Relaxed structures from a DFT study of perovskite GdScO3; (001) film at -1% biaxial strain

They can include metastable forms, forms that only their symmetry keeps from distorting, and reference structures, such as a clean host or a free molecule. Many lattices were held, and may come from another functional. Learned potentials proposed many of the starting structures, and made any amorphous part.

A crystal, started in the perovskite structure (GdScO3), relaxed in PBEsol while clamped as a (001) film:
{"group": "P2_1/m", "cell": {"a": 5.425, "b": 7.799, "c": 5.71, "beta": 91.12}, "sites": [["Gd", "2e", 0.0156, 0.25, 0.4365], ["Gd", "2e", 0.4792, 0.25, 0.9363], ["O", "2e", 0.1248, 0.75, 0.9498], ["O", "2e", 0.3752, 0.75, 0.4472], ["O", "4f", 0.1923, 0.0632, 0.6946], ["O", "4f", 0.3085, 0.0653, 0.1942], ["Sc", "2a", 0, 0, 0], ["Sc", "2d", 0.5, 0, 0.5]]}

A crystal, started in the perovskite structure (GdScO3), relaxed in r2SCAN+rVV10 while clamped as a (001) film:
{"group": "P2_1/m", "cell": {"a": 5.441, "b": 7.819, "c": 5.724, "beta": 91.12}, "sites": [["Gd", "2e", 0.0146, 0.25, 0.4373], ["Gd", "2e", 0.4803, 0.25, 0.9371], ["O", "2e", 0.1236, 0.75, 0.9504], ["O", "2e", 0.3763, 0.75, 0.4479], ["O", "4f", 0.1913, 0.0624, 0.6939], ["O", "4f", 0.3096, 0.0643, 0.1935], ["Sc", "2a", 0, 0, 0], ["Sc", "2d", 0.5, 0, 0.5]]}

A crystal, started in the perovskite structure (GdScO3), relaxed in LDA while clamped as a (001) film:
{"group": "P2_1/m", "cell": {"a": 5.375, "b": 7.73, "c": 5.665, "beta": 91.16}, "sites": [["Gd", "2e", 0.0159, 0.25, 0.4351], ["Gd", "2e", 0.4788, 0.25, 0.935], ["O", "2e", 0.1242, 0.75, 0.9511], ["O", "2e", 0.3757, 0.75, 0.4481], ["O", "4f", 0.192, 0.0627, 0.6946], ["O", "4f", 0.3088, 0.0651, 0.1943], ["Sc", "2a", 0, 0, 0], ["Sc", "2d", 0.5, 0, 0.5]]}
